Relaxed structures from a DFT study of Mn on Ru's site at the intrinsic stacking fault on (111) in Ru (Fm-3m)

They can include metastable forms and reference structures, such as a clean host or a free molecule. Learned potentials proposed many of the starting structures, and made any amorphous part.

A guest at one site (MnRu131, net moment 2.3 μB), relaxed in r2SCAN:
132
Lattice="8.0305 -4.6364 0 0 9.2729 0 0 0 23.9451" pbc="T T T"
Ru 4.011 -2.315 0.042
Ru 6.697 -2.316 0.042
Ru 2.677 -0.01 0.029
Ru 1.329 2.323 0.029
Ru 4.024 2.323 0.029
Ru 6.688 2.32 0.042
Ru 0.001 4.631 0.042
Ru 5.353 4.631 0.042
Ru 1.342 6.958 0.042
Ru 0.01 0.006 0.054
Ru 5.344 0.006 0.054
Ru 2.677 4.625 0.054
Ru 5.354 -3.091 2.23
Ru 8.014 -3.091 2.228
Ru 4.024 -0.787 2.228
Ru 6.693 -0.773 2.229
Mn 2.677 1.545 2.229
Ru 5.37 1.546 2.228
Ru 1.33 3.878 2.228
Ru 4.024 3.878 2.228
Ru 6.692 3.863 2.229
Ru 0 6.182 2.23
Ru 2.677 6.183 2.229
Ru 1.33 8.486 2.228
Ru 6.697 -3.865 4.422
Ru 2.677 -1.534 4.411
Ru 5.353 -1.54 4.422
Ru 1.329 0.767 4.433
Ru 4.024 0.767 4.433
Ru 6.687 0.771 4.422
Ru 0.01 3.085 4.411
Ru 2.677 3.102 4.433
Ru 5.344 3.085 4.411
Ru 1.342 5.406 4.422
Ru 4.011 5.406 4.422
Ru 0.001 7.733 4.422
Ru 6.688 -2.316 6.596
Ru 0.003 0.002 6.585
Ru 2.677 0.004 6.593
Ru 5.351 0.002 6.585
Ru 8.027 0.002 6.596
Ru 1.342 2.316 6.593
Ru 4.012 2.316 6.593
Ru 6.696 2.32 6.596
Ru 2.677 4.633 6.585
Ru 5.357 4.639 6.596
Ru 1.338 6.95 6.596
Ru 4.016 6.95 6.596
Ru 5.354 -3.091 8.793
Ru 1.339 -0.774 8.802
Ru 4.014 -0.774 8.802
Ru 6.694 -0.774 8.802
Ru -0.001 1.547 8.802
Ru 2.677 1.545 8.803
Ru 5.354 1.547 8.802
Ru 1.337 3.864 8.802
Ru 4.017 3.864 8.802
Ru 6.69 3.863 8.802
Ru 0 6.182 8.793
Ru 2.677 6.184 8.802
Ru 6.692 -3.864 10.963
Ru 2.677 -1.546 10.963
Ru 5.354 -1.546 10.963
Ru 1.338 0.773 10.964
Ru 4.015 0.773 10.964
Ru 6.693 0.773 10.963
Ru -0.001 3.091 10.963
Ru 2.677 3.091 10.964
Ru 5.354 3.091 10.963
Ru 1.338 5.41 10.963
Ru 4.015 5.41 10.963
Ru 0 7.727 10.963
Ru 5.354 -3.091 13.07
Ru 1.338 -0.773 13.07
Ru 4.015 -0.773 13.07
Ru 6.692 -0.773 13.071
Ru 0 1.545 13.07
Ru 2.677 1.545 13.071
Ru 5.354 1.545 13.07
Ru 1.339 3.864 13.07
Ru 4.015 3.864 13.07
Ru 6.692 3.864 13.071
Ru 0 6.182 13.07
Ru 2.677 6.182 13.071
Ru 6.692 -3.863 15.233
Ru 5.354 -1.546 15.233
Ru 8.029 -1.545 15.234
Ru 1.338 0.772 15.235
Ru 4.016 0.772 15.235
Ru 6.692 0.773 15.233
Ru 2.677 3.091 15.235
Ru 5.355 3.092 15.234
Ru 1.338 5.409 15.233
Ru 4.016 5.409 15.233
Ru 0 7.727 15.233
Ru 2.677 7.726 15.234
Ru 4.015 -2.318 17.44
Ru 6.693 -2.318 17.44
Ru 0 0 17.441
Ru 2.677 0 17.439
Ru 5.354 0 17.441
Ru 1.339 2.318 17.439
Ru 4.015 2.318 17.439
Ru 6.692 2.319 17.44
Ru 0 4.636 17.44
Ru 2.677 4.637 17.441
Ru 5.354 4.636 17.44
Ru 1.339 6.955 17.44
Ru 5.354 -3.091 19.621
Ru 1.337 -0.773 19.612
Ru 4.017 -0.773 19.612
Ru 6.691 -0.772 19.612
Ru -0.001 1.544 19.612
Ru 2.677 1.545 19.612
Ru 5.354 1.544 19.612
Ru 1.339 3.865 19.612
Ru 4.014 3.865 19.612
Ru 6.694 3.865 19.612
Ru 0 6.182 19.621
Ru 2.677 6.18 19.612
Ru 5.357 -1.55 21.8
Ru 2.677 -1.541 21.813
Ru 1.342 0.775 21.804
Ru 4.011 0.775 21.804
Ru 6.698 0.772 21.8
Ru 0.004 3.089 21.813
Ru 2.677 3.086 21.804
Ru 5.35 3.089 21.813
Ru 8.027 3.086 21.8
Ru 1.336 5.414 21.8
Ru 4.018 5.414 21.8
Ru 6.687 5.409 21.8

A guest at one site (MnRu131, net moment 1.7 μB), relaxed in r2SCAN:
132
Lattice="8.0305 -4.6364 0 0 9.2729 0 0 0 23.9451" pbc="T T T"
Ru 4.016 -2.319 0.044
Ru 6.692 -2.318 0.045
Ru 0 0 0.045
Ru 2.677 0 0.045
Ru 5.354 0 0.044
Ru 1.338 2.318 0.045
Ru 4.016 2.319 0.045
Ru 6.692 2.318 0.044
Ru 0 4.637 0.044
Ru 2.677 4.637 0.044
Ru 5.353 4.636 0.044
Ru 1.338 6.954 0.045
Ru 5.355 -3.091 2.229
Ru 1.338 -0.773 2.227
Ru 4.015 -0.772 2.23
Ru 6.693 -0.774 2.229
Ru 0 1.546 2.227
Ru 2.677 1.546 2.227
Ru 5.352 1.546 2.229
Ru 1.338 3.863 2.23
Ru 4.015 3.862 2.229
Ru 6.693 3.864 2.23
Ru 0.001 6.183 2.229
Ru 2.676 6.183 2.229
Ru 2.678 -1.547 4.418
Ru 5.351 -1.544 4.417
Ru 1.338 0.773 4.418
Ru 4.017 0.772 4.418
Ru 6.692 0.773 4.425
Ru -0.001 3.093 4.418
Ru 2.677 3.093 4.418
Ru 5.356 3.092 4.417
Ru 8.029 3.09 4.418
Ru 1.338 5.406 4.417
Ru 4.015 5.409 4.425
Ru 6.69 5.409 4.418
Ru 6.698 -2.321 6.606
Ru 0.003 0.002 6.59
Ru 2.674 0.002 6.59
Ru 5.357 -0.001 6.59
Ru 8.03 0.003 6.59
Ru 1.338 2.314 6.59
Ru 4.01 2.315 6.606
Ru 6.69 2.316 6.59
Ru 2.678 4.639 6.59
Ru 5.351 4.636 6.59
Ru 1.338 6.961 6.606
Ru 4.017 6.952 6.59
Ru 5.358 -3.087 8.802
Ru 8.019 -3.084 8.781
Ru 4.012 -0.771 8.805
Ru 6.691 -0.779 8.802
Ru 5.349 1.549 8.802
Ru 2.688 1.552 8.781
Ru 1.338 3.86 8.805
Ru 4.016 3.858 8.802
Ru 6.696 3.866 8.805
Ru 0.006 6.184 8.802
Ru 2.671 6.184 8.802
Ru 1.338 8.487 8.781
Ru 6.698 -3.867 10.962
Ru 2.677 -1.538 10.962
Ru 5.354 -1.546 10.963
Mn 1.338 0.773 10.953
Ru 4.009 0.769 10.962
Ru 6.692 0.773 10.963
Ru 0.006 3.087 10.962
Ru 2.67 3.087 10.962
Ru 5.353 3.091 10.963
Ru 1.338 5.409 10.963
Ru 4.015 5.409 10.963
Ru 0 7.735 10.962
Ru 5.355 -3.091 13.069
Ru 1.338 -0.764 13.08
Ru 4.013 -0.771 13.068
Ru 6.692 -0.774 13.069
Ru 0.007 1.541 13.08
Ru 2.67 1.541 13.08
Ru 5.353 1.546 13.069
Ru 1.338 3.861 13.068
Ru 4.015 3.863 13.069
Ru 6.695 3.865 13.068
Ru 0.001 6.182 13.069
Ru 2.676 6.182 13.069
Ru 6.689 -3.856 15.238
Ru 5.357 -1.547 15.229
Ru 8.023 -1.546 15.238
Ru 1.338 0.773 15.221
Ru 4.018 0.78 15.238
Ru 6.692 0.773 15.233
Ru 2.685 3.09 15.238
Ru 5.351 3.089 15.229
Ru 1.338 5.413 15.229
Ru 4.015 5.409 15.233
Ru 0.005 7.721 15.238
Ru 2.672 7.721 15.238
Ru 4.014 -2.316 17.44
Ru 6.694 -2.32 17.438
Ru 2.68 -0.002 17.444
Ru 5.351 0 17.44
Ru 1.338 2.322 17.444
Ru 4.013 2.317 17.438
Ru 6.694 2.32 17.44
Ru 0.001 4.634 17.44
Ru 2.676 4.634 17.44
Ru 5.356 4.637 17.44
Ru 8.028 4.635 17.444
Ru 1.338 6.957 17.438
Ru 1.338 -0.771 19.614
Ru 4.015 -0.773 19.613
Ru 6.692 -0.772 19.615
Ru 0.001 1.545 19.614
Ru 2.676 1.545 19.614
Ru 5.355 1.545 19.615
Ru 8.03 1.545 19.615
Ru 1.338 3.864 19.613
Ru 4.015 3.865 19.615
Ru 6.692 3.864 19.613
Ru 2.678 6.181 19.615
Ru 5.353 6.181 19.615
Ru 6.692 -3.863 21.804
Ru 2.676 -1.545 21.804
Ru 5.354 -1.546 21.805
Ru 1.338 0.773 21.804
Ru 4.015 0.773 21.804
Ru 6.692 0.773 21.803
Ru 0 3.091 21.804
Ru 2.677 3.091 21.804
Ru 5.354 3.091 21.805
Ru 1.338 5.409 21.805
Ru 4.015 5.409 21.803
Ru 0 7.728 21.804

A guest at one site (MnRu131, net moment 2.2 μB), relaxed in r2SCAN:
132
Lattice="8.0305 -4.6364 0 0 9.2729 0 0 0 23.9451" pbc="T T T"
Ru 4.015 -2.318 0.044
Ru 6.693 -2.318 0.044
Ru 0.001 0 0.044
Ru 2.677 0 0.043
Ru 5.353 0 0.044
Ru 1.338 2.318 0.043
Ru 4.016 2.318 0.043
Ru 6.691 2.318 0.044
Ru 0 4.636 0.044
Ru 2.677 4.636 0.044
Ru 5.353 4.636 0.044
Ru 1.339 6.955 0.044
Ru 5.354 -3.091 2.236
Ru 1.337 -0.772 2.228
Ru 4.017 -0.772 2.228
Ru 6.69 -0.772 2.228
Ru 0 1.544 2.228
Ru 2.677 1.545 2.228
Ru 5.354 1.544 2.228
Ru 1.34 3.865 2.228
Ru 4.014 3.865 2.228
Ru 6.694 3.865 2.228
Ru 0 6.182 2.236
Ru 2.677 6.18 2.228
Ru 2.677 -1.544 4.428
Ru 5.355 -1.549 4.416
Ru 1.341 0.774 4.419
Ru 4.012 0.774 4.419
Ru 6.696 0.773 4.416
Ru 0.002 3.09 4.428
Ru 2.677 3.087 4.419
Ru 5.352 3.09 4.428
Ru 8.029 3.087 4.416
Ru 1.336 5.412 4.416
Ru 4.017 5.412 4.416
Ru 6.688 5.409 4.416
Ru 4.01 -2.315 6.591
Ru 6.697 -2.315 6.591
Ru 0.009 0.005 6.605
Ru 2.677 -0.007 6.582
Ru 5.344 0.005 6.605
Ru 1.332 2.322 6.582
Ru 4.021 2.322 6.582
Ru 6.687 2.321 6.591
Ru 0 4.631 6.591
Ru 2.677 4.626 6.605
Ru 5.354 4.631 6.591
Ru 1.343 6.958 6.591
Ru 5.354 -3.091 8.803
Ru 8.013 -3.097 8.799
Ru 4.029 -0.785 8.799
Ru 6.689 -0.771 8.8
Mn 2.677 1.545 8.775
Ru 5.371 1.54 8.799
Ru 1.335 3.882 8.799
Ru 4.019 3.882 8.799
Ru 6.695 3.865 8.8
Ru 0 6.182 8.803
Ru 2.677 6.179 8.8
Ru 1.325 8.488 8.799
Ru 6.691 -3.864 10.965
Ru 2.677 -1.539 10.958
Ru 5.354 -1.546 10.965
Ru 1.345 0.776 10.967
Ru 4.009 0.776 10.967
Ru 6.693 0.773 10.965
Ru 0.006 3.088 10.958
Ru 2.677 3.083 10.967
Ru 5.348 3.088 10.958
Ru 1.338 5.41 10.965
Ru 4.016 5.41 10.965
Ru 0 7.727 10.965
Ru 5.354 -3.091 13.073
Ru 1.338 -0.773 13.074
Ru 4.016 -0.773 13.074
Ru 6.693 -0.773 13.065
Ru 0 1.545 13.074
Ru 2.677 1.545 13.071
Ru 5.354 1.545 13.074
Ru 1.339 3.864 13.074
Ru 4.015 3.864 13.074
Ru 6.691 3.863 13.065
Ru 0 6.182 13.073
Ru 2.677 6.183 13.065
Ru 6.693 -3.865 15.236
Ru 2.677 -1.542 15.223
Ru 5.354 -1.544 15.236
Ru 1.335 0.771 15.235
Ru 4.019 0.771 15.235
Ru 6.691 0.772 15.236
Ru 0.003 3.089 15.223
Ru 2.677 3.095 15.235
Ru 5.35 3.089 15.223
Ru 1.34 5.409 15.236
Ru 4.014 5.409 15.236
Ru 0 7.729 15.236
Ru 4.016 -2.318 17.442
Ru 6.692 -2.319 17.442
Ru 2.677 0.002 17.441
Ru 5.355 -0.001 17.441
Ru 1.34 2.317 17.441
Ru 4.014 2.317 17.441
Ru 6.693 2.318 17.442
Ru 0 4.637 17.442
Ru 2.677 4.638 17.441
Ru 5.354 4.637 17.442
Ru 8.029 4.636 17.441
Ru 1.338 6.954 17.442
Ru 5.354 -3.091 19.609
Ru 1.34 -0.773 19.614
Ru 4.014 -0.773 19.614
Ru 6.693 -0.773 19.616
Ru 0 1.547 19.614
Ru 2.677 1.545 19.612
Ru 5.353 1.547 19.614
Ru 1.338 3.863 19.614
Ru 4.016 3.863 19.614
Ru 6.691 3.863 19.616
Ru 0 6.182 19.609
Ru 2.677 6.183 19.616
Ru 6.692 -3.864 21.804
Ru 2.677 -1.546 21.805
Ru 5.354 -1.546 21.804
Ru 1.338 0.772 21.805
Ru 4.016 0.772 21.805
Ru 6.692 0.773 21.804
Ru -0.001 3.091 21.805
Ru 2.677 3.091 21.805
Ru 5.354 3.091 21.805
Ru 1.338 5.409 21.804
Ru 4.015 5.409 21.804
Ru 0 7.727 21.804

A guest at one site (MnRu131, net moment 2.5 μB), relaxed in r2SCAN:
132
Lattice="8.0305 -4.6364 0 0 9.2729 0 0 0 23.9451" pbc="T T T"
Ru 4.013 -2.317 0.042
Ru 6.693 -2.317 0.043
Ru 0 0 0.041
Ru 2.678 -0.002 0.043
Ru 1.337 2.32 0.043
Ru 4.017 2.319 0.042
Ru 6.69 2.319 0.043
Ru 0 4.634 0.042
Ru 5.353 4.635 0.043
Ru 1.34 6.955 0.043
Ru 5.354 0 0.051
Ru 2.677 4.636 0.051
Ru 5.357 -3.093 2.239
Ru 1.335 -0.771 2.229
Ru 4.021 -0.773 2.225
Ru 6.689 -0.768 2.225
Ru 0 1.541 2.229
Ru 2.673 1.543 2.239
Ru 5.351 1.541 2.225
Ru 1.341 3.868 2.225
Ru 4.01 3.864 2.225
Ru 6.696 3.866 2.229
Ru 0 6.186 2.239
Ru 2.679 6.177 2.225
Ru 6.684 -3.859 4.403
Ru 5.354 -1.55 4.417
Ru 2.667 -1.54 4.432
Ru 1.346 0.777 4.403
Ru 4.011 0.775 4.417
Ru 6.696 0.775 4.417
Ru 0 3.079 4.432
Ru 2.677 3.086 4.417
Ru 5.364 3.097 4.432
Ru 1.334 5.412 4.417
Ru 4.019 5.412 4.417
Ru 0 7.718 4.403
Ru 4.015 -2.318 6.592
Ru 6.683 -2.304 6.594
Mn 0 0 6.6
Ru 2.694 0.001 6.594
Ru 5.354 0 6.591
Ru 1.348 2.332 6.594
Ru 4.015 2.318 6.592
Ru 6.685 2.303 6.594
Ru 0 4.637 6.592
Ru 2.677 4.636 6.591
Ru 5.337 4.637 6.594
Ru 1.346 6.939 6.594
Ru 5.364 -3.097 8.794
Ru 1.351 -0.78 8.814
Ru 4.007 -0.775 8.802
Ru 6.698 -0.778 8.802
Ru 2.667 1.54 8.794
Ru 0 1.56 8.814
Ru 5.356 1.553 8.802
Ru 1.333 3.858 8.802
Ru 4.023 3.861 8.802
Ru 6.68 3.856 8.814
Ru 0 6.194 8.794
Ru 2.675 6.19 8.802
Ru 6.692 -3.863 10.963
Ru 2.675 -1.545 10.958
Ru 5.352 -1.546 10.964
Ru 1.339 0.773 10.963
Ru 4.016 0.774 10.964
Ru 6.693 0.772 10.964
Ru 0 3.089 10.958
Ru 2.678 3.09 10.964
Ru 5.355 3.092 10.958
Ru 1.337 5.408 10.964
Ru 4.015 5.411 10.964
Ru 0 7.727 10.963
Ru 5.354 -3.091 13.069
Ru 1.338 -0.772 13.072
Ru 4.015 -0.772 13.069
Ru 6.692 -0.773 13.069
Ru 0 1.545 13.072
Ru 2.676 1.545 13.069
Ru 5.354 1.545 13.069
Ru 1.339 3.863 13.069
Ru 4.015 3.864 13.069
Ru 6.693 3.864 13.072
Ru 0 6.183 13.069
Ru 2.676 6.182 13.069
Ru 6.694 -3.865 15.235
Ru 2.677 -1.546 15.231
Ru 5.352 -1.544 15.235
Ru 1.337 0.772 15.235
Ru 4.018 0.773 15.235
Ru 6.692 0.77 15.235
Ru 0 3.091 15.231
Ru 2.679 3.093 15.235
Ru 5.353 3.091 15.231
Ru 1.339 5.407 15.235
Ru 4.013 5.41 15.235
Ru 0 7.729 15.235
Ru 4.016 -2.319 17.44
Ru 6.692 -2.319 17.44
Ru 0 0 17.439
Ru 2.676 0.001 17.44
Ru 5.354 0 17.439
Ru 1.339 2.317 17.44
Ru 4.015 2.318 17.44
Ru 6.693 2.318 17.44
Ru 0 4.637 17.44
Ru 2.677 4.636 17.439
Ru 5.354 4.637 17.44
Ru 1.337 6.955 17.44
Ru 5.353 -3.09 19.613
Ru 1.339 -0.773 19.615
Ru 4.016 -0.773 19.614
Ru 6.692 -0.772 19.614
Ru 0 1.546 19.615
Ru 2.678 1.546 19.613
Ru 5.354 1.545 19.614
Ru 1.339 3.864 19.614
Ru 4.015 3.864 19.614
Ru 6.692 3.864 19.615
Ru 0 6.181 19.613
Ru 2.677 6.181 19.614
Ru 6.692 -3.864 21.803
Ru 2.677 -1.546 21.805
Ru 5.354 -1.546 21.804
Ru 1.338 0.773 21.803
Ru 4.014 0.773 21.804
Ru 6.693 0.774 21.804
Ru 0 3.091 21.805
Ru 2.676 3.09 21.804
Ru 5.353 3.091 21.805
Ru 1.338 5.41 21.804
Ru 4.016 5.409 21.804
Ru 0 7.727 21.803

A guest at one site (MnRu131, net moment 2.3 μB), relaxed in r2SCAN:
132
Lattice="8.0305 -4.6364 0 0 9.2729 0 0 0 23.9451" pbc="T T T"
Ru 4.015 -2.318 0.044
Ru 6.685 -2.305 0.044
Mn 0 0 0.044
Ru 2.692 0 0.044
Ru 5.354 0 0.044
Ru 1.346 2.331 0.044
Ru 4.015 2.318 0.044
Ru 6.685 2.305 0.044
Ru 0 4.636 0.044
Ru 2.677 4.636 0.044
Ru 5.339 4.636 0.044
Ru 1.346 6.942 0.044
Ru 5.363 -3.097 2.22
Ru 1.349 -0.779 2.242
Ru 4.01 -0.775 2.231
Ru 6.697 -0.776 2.231
Ru 2.667 1.54 2.22
Ru 0 1.557 2.242
Ru 5.354 1.551 2.231
Ru 1.334 3.86 2.231
Ru 4.021 3.862 2.231
Ru 6.682 3.858 2.242
Ru 0 6.193 2.22
Ru 2.676 6.188 2.231
Ru 6.696 -3.866 4.419
Ru 2.673 -1.543 4.412
Ru 5.351 -1.542 4.422
Ru 1.334 0.77 4.419
Ru 4.02 0.773 4.422
Ru 6.69 0.768 4.422
Ru 0 3.086 4.412
Ru 2.68 3.095 4.422
Ru 5.358 3.093 4.412
Ru 1.34 5.405 4.422
Ru 4.01 5.41 4.422
Ru 0 7.732 4.419
Ru 4.016 -2.319 6.594
Ru 6.691 -2.318 6.594
Ru 0 0 6.595
Ru 2.678 0.001 6.594
Ru 5.354 0 6.586
Ru 1.34 2.319 6.594
Ru 4.014 2.318 6.594
Ru 6.692 2.317 6.594
Ru 0 4.638 6.594
Ru 2.677 4.636 6.586
Ru 5.353 4.637 6.594
Ru 1.338 6.953 6.594
Ru 5.354 -3.091 8.8
Ru 1.339 -0.773 8.801
Ru 4.014 -0.773 8.8
Ru 6.693 -0.773 8.8
Ru 0 1.546 8.801
Ru 2.676 1.545 8.8
Ru 5.354 1.546 8.8
Ru 1.338 3.863 8.8
Ru 4.016 3.863 8.8
Ru 6.692 3.864 8.801
Ru 0 6.183 8.8
Ru 2.677 6.183 8.8
Ru 6.692 -3.863 10.962
Ru 2.677 -1.546 10.961
Ru 5.354 -1.545 10.963
Ru 1.339 0.773 10.962
Ru 4.015 0.772 10.963
Ru 6.692 0.773 10.963
Ru 0 3.091 10.961
Ru 2.677 3.091 10.963
Ru 5.353 3.091 10.961
Ru 1.339 5.409 10.963
Ru 4.015 5.409 10.963
Ru 0 7.727 10.962
Ru 5.353 -3.091 13.072
Ru 1.339 -0.773 13.071
Ru 4.015 -0.772 13.07
Ru 6.692 -0.773 13.07
Ru 0 1.546 13.071
Ru 2.677 1.546 13.072
Ru 5.354 1.545 13.07
Ru 1.339 3.863 13.07
Ru 4.015 3.864 13.07
Ru 6.692 3.863 13.071
Ru 0 6.182 13.072
Ru 2.677 6.182 13.07
Ru 6.692 -3.864 15.232
Ru 2.676 -1.545 15.233
Ru 5.354 -1.546 15.233
Ru 1.339 0.773 15.232
Ru 4.014 0.773 15.233
Ru 6.693 0.773 15.233
Ru 0 3.09 15.233
Ru 2.677 3.09 15.233
Ru 5.354 3.091 15.233
Ru 1.338 5.41 15.233
Ru 4.016 5.409 15.233
Ru 0 7.727 15.232
Ru 4.014 -2.318 17.439
Ru 6.692 -2.317 17.439
Ru 0 0 17.439
Ru 2.678 -0.001 17.439
Ru 5.354 0 17.447
Ru 1.338 2.319 17.439
Ru 4.016 2.319 17.439
Ru 6.691 2.318 17.439
Ru 0 4.635 17.439
Ru 2.677 4.636 17.447
Ru 5.353 4.636 17.439
Ru 1.34 6.954 17.439
Ru 5.358 -3.093 19.621
Ru 1.334 -0.77 19.614
Ru 4.02 -0.773 19.611
Ru 6.69 -0.768 19.611
Ru 0 1.541 19.614
Ru 2.673 1.543 19.621
Ru 5.351 1.542 19.611
Ru 1.34 3.868 19.611
Ru 4.01 3.863 19.611
Ru 6.696 3.866 19.614
Ru 0 6.187 19.621
Ru 2.68 6.178 19.611
Ru 6.682 -3.858 21.791
Ru 5.354 -1.551 21.802
Ru 2.667 -1.54 21.813
Ru 1.349 0.779 21.791
Ru 4.01 0.775 21.802
Ru 6.697 0.776 21.802
Ru 0 3.08 21.813
Ru 2.676 3.085 21.802
Ru 5.363 3.097 21.813
Ru 1.334 5.413 21.802
Ru 4.021 5.411 21.802
Ru 0 7.716 21.791
